Relaxed structures from a DFT study of the Si vacancy at the perfect screw dislocation in Si (Fd-3m)

They can include metastable forms and reference structures, such as a clean host or a free molecule. Learned potentials proposed many of the starting structures, and made any amorphous part.

The defect in the dipole's cell (Si575), relaxed in r2SCAN:
575
Lattice="20.3435 -18.8596 1.9249 19.8426 18.8596 -1.9245 0 0 15.3992" pbc="T T T"
Si 28.894 9.82 -0.943
Si 13.281 8.971 -0.709
Si 26.664 9.067 -0.723
Si 13.279 6.614 -0.636
Si 15.501 9.777 -0.56
Si 24.41 13.008 -0.565
Si 17.77 5.877 -0.465
Si 24.455 5.917 -0.527
Si 19.99 6.681 -0.45
Si 19.976 9.039 -0.492
Si 22.198 9.842 -0.53
Si 15.495 12.136 -0.527
Si 22.186 12.202 -0.477
Si 17.715 12.935 -0.443
Si 17.802 3.522 -0.324
Si 17.684 15.29 -0.309
Si 19.896 16.105 -0.282
Si 13.578 -0.449 0.048
Si 15.746 0.365 -0.033
Si 39.016 0.384 0.029
Si 19.82 18.456 -0.028
Si 5.582 0.442 0.087
Si 31.984 0.354 0.158
Si 24.689 -3.492 0.369
Si 13.508 -2.808 0.359
Si 5.481 2.787 0.361
Si 34.503 3.477 0.433
Si 26.93 -2.697 0.499
Si 29.311 0.489 0.452
Si 11.321 -3.697 0.648
Si 32.266 2.698 0.607
Si 7.715 3.512 0.606
Si 11.309 -6.015 0.725
Si 7.711 5.889 0.694
Si 29.147 -6.63 0.791
Si 30.025 6.684 0.87
Si 9.924 9.033 0.941
Si 30.025 9.041 0.937
Si 9.926 6.664 1.033
Si 9.056 -6.681 1.053
Si 31.328 -5.754 1.076
Si 31.287 -3.303 1.06
Si 12.148 9.815 1.141
Si 27.784 5.982 1.174
Si 25.551 9.846 1.248
Si 12.207 2.679 1.343
Si 27.79 3.654 1.25
Si 14.413 5.845 1.332
Si 25.544 12.213 1.31
Si 6.756 -2.663 1.386
Si 16.636 6.647 1.433
Si 23.336 6.702 1.407
Si 16.625 9.005 1.381
Si 23.323 9.061 1.378
Si 18.847 9.807 1.431
Si 14.364 12.937 1.373
Si 4.537 -3.488 1.51
Si 33.545 -2.749 1.509
Si 25.607 2.782 1.525
Si 14.43 3.487 1.484
Si 21.115 5.901 1.481
Si 18.833 12.163 1.476
Si 21.052 12.968 1.471
Si 10.284 -0.546 1.606
Si 18.932 2.737 1.633
Si 21.147 3.544 1.611
Si 21.016 15.322 1.614
Si 25.675 0.42 1.779
Si 16.801 -0.427 1.949
Si 23.461 -0.379 1.876
Si 33.411 -0.405 1.888
Si 2.173 0.413 1.919
Si 12.408 0.356 1.881
Si 19.014 0.387 1.895
Si 35.658 0.382 1.948
Si 6.664 -0.339 2.034
Si 19.139 -16.123 2.199
Si 21.355 -15.309 2.212
Si 21.305 -3.532 2.192
Si 16.842 -2.78 2.179
Si 23.525 -2.721 2.228
Si 21.342 -12.952 2.337
Si 19.1 -6.695 2.333
Si 21.321 -5.888 2.336
Si 14.627 -3.583 2.289
Si 35.649 2.721 2.301
Si 4.352 3.572 2.287
Si 16.875 -12.218 2.389
Si 23.562 -12.148 2.406
Si 16.877 -9.857 2.43
Si 23.568 -9.789 2.433
Si 19.101 -9.053 2.381
Si 14.637 -5.937 2.422
Si 14.648 -13.016 2.489
Si 25.801 -6.624 2.494
Si 28.07 -3.492 2.546
Si 10.152 -2.769 2.516
Si 12.418 -9.081 2.635
Si 25.788 -8.98 2.564
Si 12.421 -6.733 2.637
Si 31.149 3.539 2.624
Si 28.038 -5.858 2.674
Si 8.811 2.868 2.653
Si 31.154 5.892 2.738
Si 8.702 0.562 2.933
Si 28.874 0.609 2.913
Si 28.895 9.836 2.916
Si 32.481 -6.671 3.024
Si 7.933 -5.863 3.045
Si 11.058 5.854 3.026
Si 30.269 -2.71 3.136
Si 28.912 2.91 3.139
Si 13.27 9.017 3.12
Si 7.942 -3.494 3.162
Si 11.062 3.486 3.173
Si 13.281 6.649 3.203
Si 26.676 6.705 3.161
Si 26.669 9.066 3.151
Si 24.454 5.922 3.328
Si 15.499 9.791 3.284
Si 22.194 9.836 3.317
Si 15.485 12.149 3.313
Si 24.405 12.997 3.275
Si 34.686 -3.565 3.426
Si 24.481 3.565 3.448
Si 17.763 5.871 3.381
Si 19.984 6.676 3.394
Si 19.972 9.034 3.355
Si 22.183 12.195 3.37
Si 17.707 12.945 3.405
Si 3.384 -2.72 3.493
Si 15.573 2.7 3.467
Si 17.791 3.514 3.518
Si 17.676 15.301 3.542
Si 36.904 -2.775 3.551
Si 22.269 2.763 3.555
Si 19.889 16.108 3.573
Si 26.82 -0.328 3.73
Si 3.222 -0.38 3.834
Si 20.155 -0.399 3.834
Si 36.842 -0.424 3.814
Si 15.619 0.358 3.822
Si 22.365 0.412 3.791
Si 13.39 -0.455 3.928
Si 5.392 0.434 3.907
Si 39.054 0.386 3.856
Si 19.803 18.456 3.854
Si 32.51 0.376 3.957
Si 22.483 -16.096 4.11
Si 17.967 -3.562 4.117
Si 20.182 -2.75 4.087
Si 18.025 -15.338 4.16
Si 24.657 -3.484 4.219
Si 13.494 -2.799 4.207
Si 30.401 -0.539 4.215
Si 5.464 2.792 4.213
Si 18.006 -12.982 4.291
Si 24.684 -12.933 4.333
Si 20.227 -12.177 4.273
Si 20.224 -9.819 4.308
Si 22.447 -9.015 4.343
Si 15.764 -6.717 4.333
Si 22.447 -6.656 4.287
Si 17.983 -5.917 4.251
Si 26.88 -2.665 4.324
Si 34.517 3.501 4.288
Si 15.764 -9.073 4.372
Si 24.67 -5.848 4.375
Si 32.296 2.703 4.441
Si 13.543 -12.221 4.461
Si 26.908 -12.152 4.498
Si 13.545 -9.871 4.516
Si 26.911 -9.797 4.504
Si 11.26 -3.52 4.462
Si 7.652 3.681 4.492
Si 11.267 -5.894 4.562
Si 7.666 5.999 4.56
Si 29.141 -9.044 4.743
Si 29.151 -6.687 4.661
Si 30.018 6.676 4.724
Si 9.928 9.017 4.798
Si 30.021 9.034 4.787
Si 9.05 -6.661 4.912
Si 9.92 6.661 4.88
Si 31.399 -6.006 4.968
Si 31.42 -3.685 5.002
Si 12.16 9.764 5.033
Si 27.804 5.903 5.061
Si 25.537 9.865 5.098
Si 6.763 -2.695 5.208
Si 12.217 2.652 5.22
Si 27.81 3.535 5.17
Si 14.409 5.841 5.174
Si 16.622 9.007 5.228
Si 23.317 9.062 5.227
Si 25.531 12.222 5.163
Si 14.376 12.912 5.244
Si 4.541 -3.504 5.35
Si 14.438 3.476 5.335
Si 21.107 5.903 5.328
Si 16.634 6.645 5.281
Si 23.326 6.704 5.256
Si 18.847 9.807 5.279
Si 18.832 12.166 5.323
Si 21.054 12.971 5.32
Si 33.595 -2.803 5.376
Si 25.588 2.788 5.39
Si 8.681 0.53 5.458
Si 18.921 2.737 5.476
Si 21.134 3.548 5.455
Si 21.021 15.329 5.464
Si 6.557 -0.372 5.743
Si 16.802 -0.43 5.745
Si 19 0.385 5.709
Si 25.709 0.443 5.661
Si 33.664 -0.454 5.772
Si 23.484 -0.373 5.753
Si 2.172 0.41 5.822
Si 35.822 0.365 5.817
Si 12.308 0.327 5.875
Si 19.156 -16.124 6.045
Si 21.299 -3.528 6.047
Si 16.834 -2.78 6.016
Si 21.369 -15.317 6.059
Si 14.622 -3.588 6.131
Si 23.517 -2.717 6.089
Si 35.67 2.706 6.14
Si 4.348 3.567 6.145
Si 21.349 -12.96 6.186
Si 16.885 -12.205 6.241
Si 19.103 -9.047 6.234
Si 19.098 -6.691 6.187
Si 21.318 -5.885 6.188
Si 14.664 -13.002 6.348
Si 23.569 -12.159 6.256
Si 16.881 -9.848 6.283
Si 23.564 -9.803 6.282
Si 25.786 -6.661 6.337
Si 14.637 -5.942 6.262
Si 25.791 -9.023 6.407
Si 12.412 -6.722 6.44
Si 28.008 -3.515 6.363
Si 8.817 2.753 6.361
Si 12.41 -9.078 6.459
Si 28.01 -5.88 6.514
Si 10.163 -2.879 6.51
Si 31.123 3.49 6.476
Si 31.136 5.859 6.583
Si 30.361 -0.596 6.694
Si 10.27 -0.573 6.782
Si 28.891 9.825 6.764
Si 32.508 -6.748 6.95
Si 7.917 -5.859 6.905
Si 30.259 -2.91 6.854
Si 11.042 5.843 6.873
Si 7.913 -3.493 7.041
Si 11.029 3.476 6.998
Si 26.657 6.728 6.987
Si 13.284 8.962 6.986
Si 26.659 9.077 6.985
Si 28.92 2.748 7.101
Si 13.28 6.607 7.059
Si 15.501 9.774 7.142
Si 24.409 13.004 7.135
Si 17.77 5.877 7.233
Si 24.443 5.928 7.176
Si 19.991 6.68 7.249
Si 19.974 9.038 7.206
Si 22.198 9.84 7.17
Si 15.493 12.134 7.178
Si 22.184 12.2 7.222
Si 34.703 -3.593 7.301
Si 3.398 -2.723 7.338
Si 15.59 2.711 7.325
Si 24.457 3.573 7.305
Si 17.711 12.935 7.262
Si 36.908 -2.784 7.421
Si 22.246 2.767 7.402
Si 17.805 3.522 7.375
Si 17.678 15.292 7.404
Si 19.89 16.104 7.427
Si 32.376 0.311 7.634
Si 22.296 0.414 7.623
Si 3.339 -0.38 7.702
Si 13.585 -0.447 7.746
Si 20.092 -0.401 7.675
Si 26.668 -0.383 7.709
Si 36.844 -0.439 7.735
Si 15.756 0.368 7.664
Si 39.034 0.381 7.745
Si 19.795 18.452 7.706
Si 5.571 0.437 7.793
Si 20.158 -2.753 7.933
Si 22.477 -16.096 7.974
Si 18.036 -15.338 8.006
Si 17.947 -3.562 7.964
Si 28.785 0.518 8.002
Si 18.011 -12.984 8.138
Si 20.229 -12.181 8.12
Si 22.436 -6.669 8.136
Si 17.969 -5.918 8.102
Si 24.641 -3.515 8.068
Si 13.511 -2.806 8.058
Si 5.475 2.781 8.065
Si 34.518 3.471 8.119
Si 24.683 -12.938 8.193
Si 20.222 -9.826 8.157
Si 15.754 -9.077 8.223
Si 22.442 -9.025 8.191
Si 15.75 -6.72 8.185
Si 24.657 -5.873 8.22
Si 26.861 -2.715 8.196
Si 32.302 2.645 8.249
Si 13.525 -12.223 8.31
Si 11.323 -3.695 8.348
Si 7.711 3.503 8.308
Si 26.899 -12.14 8.397
Si 13.525 -9.859 8.363
Si 26.903 -9.792 8.382
Si 11.309 -6.014 8.427
Si 7.705 5.877 8.397
Si 29.137 -6.693 8.504
Si 29.139 -9.052 8.594
Si 30.016 6.671 8.572
Si 30.023 9.032 8.638
Si 9.923 6.645 8.738
Si 9.922 9.008 8.65
Si 9.056 -6.677 8.756
Si 31.365 -5.959 8.828
Si 31.372 -3.607 8.849
Si 27.772 5.985 8.894
Si 12.159 9.747 8.868
Si 12.208 2.68 9.044
Si 27.766 3.659 8.978
Si 14.412 5.847 9.036
Si 25.549 9.848 8.958
Si 25.544 12.214 9.014
Si 6.755 -2.664 9.086
Si 16.637 6.645 9.133
Si 23.334 6.703 9.116
Si 16.625 9.002 9.083
Si 23.322 9.062 9.081
Si 18.847 9.805 9.132
Si 14.365 12.915 9.093
Si 4.536 -3.49 9.211
Si 33.564 -2.814 9.226
Si 25.573 2.789 9.231
Si 14.431 3.488 9.186
Si 21.114 5.901 9.185
Si 18.833 12.161 9.178
Si 21.052 12.966 9.172
Si 10.288 -0.544 9.305
Si 18.931 2.737 9.338
Si 21.145 3.544 9.321
Si 21.016 15.32 9.317
Si 25.495 0.432 9.531
Si 33.411 -0.479 9.597
Si 23.337 -0.385 9.606
Si 2.155 0.409 9.638
Si 12.413 0.356 9.58
Si 19.018 0.387 9.607
Si 16.804 -0.426 9.654
Si 6.664 -0.34 9.735
Si 35.64 0.346 9.666
Si 19.143 -16.126 9.904
Si 21.356 -15.313 9.915
Si 21.273 -3.544 9.89
Si 16.842 -2.78 9.881
Si 23.479 -2.729 9.923
Si 21.339 -12.959 10.04
Si 19.089 -6.702 10.034
Si 21.306 -5.897 10.037
Si 14.628 -3.584 9.989
Si 35.634 2.695 9.998
Si 4.346 3.567 9.992
Si 16.878 -12.221 10.087
Si 23.558 -12.159 10.107
Si 16.875 -9.862 10.131
Si 23.557 -9.803 10.133
Si 19.096 -9.059 10.082
Si 14.636 -5.939 10.123
Si 14.655 -13.025 10.184
Si 25.775 -6.654 10.189
Si 28.008 -3.545 10.224
Si 10.155 -2.768 10.216
Si 12.415 -9.086 10.336
Si 25.775 -9.004 10.262
Si 12.42 -6.737 10.338
Si 31.15 3.47 10.287
Si 28.007 -5.901 10.364
Si 8.81 2.867 10.355
Si 31.151 5.84 10.42
Si 28.818 0.481 10.532
Si 8.704 0.561 10.632
Si 28.895 9.834 10.615
Si 7.933 -5.861 10.746
Si 11.059 5.849 10.733
Si 32.505 -6.765 10.774
Si 30.249 -2.913 10.755
Si 28.922 2.802 10.809
Si 7.944 -3.492 10.862
Si 11.061 3.483 10.877
Si 13.284 6.637 10.92
Si 26.68 6.699 10.881
Si 13.275 9 10.852
Si 26.671 9.062 10.86
Si 24.455 5.921 11.039
Si 15.502 9.781 10.992
Si 22.194 9.836 11.02
Si 15.49 12.138 11.026
Si 24.406 12.998 10.976
Si 17.763 5.869 11.084
Si 19.984 6.675 11.098
Si 19.973 9.032 11.056
Si 22.184 12.194 11.07
Si 17.709 12.942 11.11
Si 34.679 -3.585 11.16
Si 3.384 -2.721 11.194
Si 15.573 2.701 11.17
Si 17.792 3.512 11.223
Si 24.488 3.564 11.171
Si 36.889 -2.783 11.271
Si 22.273 2.762 11.269
Si 17.674 15.299 11.25
Si 19.888 16.107 11.276
Si 26.76 -0.351 11.39
Si 3.226 -0.381 11.539
Si 15.621 0.358 11.527
Si 22.349 0.414 11.549
Si 13.392 -0.455 11.63
Si 20.145 -0.399 11.567
Si 36.749 -0.438 11.58
Si 5.394 0.435 11.609
Si 38.989 0.374 11.593
Si 19.799 18.457 11.555
Si 32.366 0.295 11.666
Si 22.476 -16.1 11.817
Si 17.964 -3.565 11.822
Si 20.178 -2.752 11.797
Si 30.32 -0.821 11.809
Si 18.011 -15.353 11.862
Si 24.615 -3.502 11.899
Si 13.495 -2.8 11.908
Si 5.465 2.793 11.915
Si 17.998 -12.995 11.991
Si 24.678 -12.939 12.036
Si 20.219 -12.187 11.974
Si 20.217 -9.829 12.009
Si 22.439 -9.024 12.044
Si 15.76 -6.724 12.035
Si 22.434 -6.666 11.986
Si 17.979 -5.922 11.954
Si 26.819 -2.679 11.987
Si 34.487 3.466 11.982
Si 15.758 -9.082 12.072
Si 24.654 -5.86 12.068
Si 32.262 2.653 12.133
Si 13.535 -12.244 12.154
Si 26.902 -12.161 12.201
Si 13.54 -9.888 12.214
Si 26.902 -9.807 12.205
Si 11.261 -3.521 12.162
Si 7.653 3.683 12.194
Si 11.268 -5.895 12.262
Si 7.667 6.002 12.263
Si 29.131 -9.06 12.444
Si 29.132 -6.707 12.357
Si 30.027 6.658 12.407
Si 9.926 9.026 12.503
Si 30.023 9.022 12.478
Si 9.051 -6.662 12.612
Si 9.92 6.667 12.584
Si 31.384 -6.068 12.685
Si 31.38 -3.758 12.67
Si 27.83 5.853 12.757
Si 12.152 9.783 12.753
Si 25.537 9.868 12.799
Si 6.766 -2.695 12.907
Si 12.217 2.65 12.922
Si 27.869 3.463 12.867
Si 14.411 5.835 12.884
Si 16.626 9.002 12.932
Si 23.318 9.062 12.93
Si 25.532 12.224 12.864
Si 14.373 12.919 12.945
Si 4.544 -3.504 13.049
Si 14.438 3.471 13.04
Si 21.108 5.904 13.032
Si 16.635 6.642 12.984
Si 23.327 6.704 12.962
Si 18.849 9.805 12.98
Si 18.838 12.163 13.023
Si 21.059 12.971 13.019
Si 33.526 -2.822 13.09
Si 25.631 2.763 13.094
Si 8.685 0.531 13.155
Si 18.924 2.737 13.182
Si 21.138 3.548 13.164
Si 21.028 15.328 13.16
Si 6.564 -0.371 13.441
Si 18.994 0.385 13.43
Si 25.828 0.424 13.406
Si 16.799 -0.431 13.456
Si 23.56 -0.372 13.483
Si 2.171 0.413 13.52
Si 33.364 -0.487 13.596
Si 12.306 0.325 13.575
Si 35.611 0.328 13.586
Si 16.835 -2.782 13.722
Si 19.135 -16.132 13.754
Si 21.355 -15.322 13.764
Si 14.622 -3.589 13.834
Si 21.309 -3.526 13.753
Si 23.533 -2.718 13.796
Si 4.35 3.575 13.844
Si 21.344 -12.962 13.889
Si 16.872 -12.22 13.939
Si 19.098 -9.052 13.935
Si 19.099 -6.693 13.889
Si 21.321 -5.885 13.891
Si 35.621 2.684 13.852
Si 14.649 -13.028 14.043
Si 23.567 -12.155 13.958
Si 16.876 -9.859 13.983
Si 23.568 -9.795 13.982
Si 25.799 -6.635 14.03
Si 14.636 -5.944 13.963
Si 27.996 -3.448 13.993
Si 25.798 -9.004 14.105
Si 12.411 -6.726 14.138
Si 8.819 2.754 14.06
Si 12.41 -9.083 14.156
Si 28.027 -5.83 14.197
Si 10.163 -2.879 14.209
Si 30.178 -2.531 14.212
Si 31.157 3.526 14.174
Si 31.151 5.884 14.278
Si 10.269 -0.574 14.482
Si 7.917 -5.859 14.603
Si 11.042 5.847 14.574
Si 32.493 -6.718 14.678
Si 7.914 -3.494 14.74
Si 11.03 3.479 14.698
Si 26.671 6.714 14.668
Si 29.013 2.699 14.814
Si 34.68 -3.586 15.002
Si 3.404 -2.72 15.035
Si 15.59 2.707 15.026
Si 24.483 3.56 14.998
Si 36.893 -2.781 15.12
Si 22.267 2.762 15.101
Si 22.341 0.41 15.33
Si 3.353 -0.377 15.392
Si 20.121 -0.4 15.381
Si 27.032 -0.371 15.402
Si 36.814 -0.433 15.42
Si 20.172 -2.751 15.639
Si 22.478 -16.092 15.673
Si 18.002 -15.357 15.709
Si 17.957 -3.559 15.667
Si 17.996 -12.997 15.838
Si 20.219 -12.186 15.819
Si 22.453 -6.657 15.836
Si 17.975 -5.915 15.802
Si 24.689 -12.927 15.893
Si 20.223 -9.826 15.856
Si 15.758 -9.072 15.922
Si 22.447 -9.018 15.891
Si 15.754 -6.716 15.885
Si 24.681 -5.854 15.92
Si 13.535 -12.212 16.006
Si 26.906 -12.12 16.096
Si 13.531 -9.851 16.061
Si 26.914 -9.765 16.08
Si 29.149 -9.006 16.29
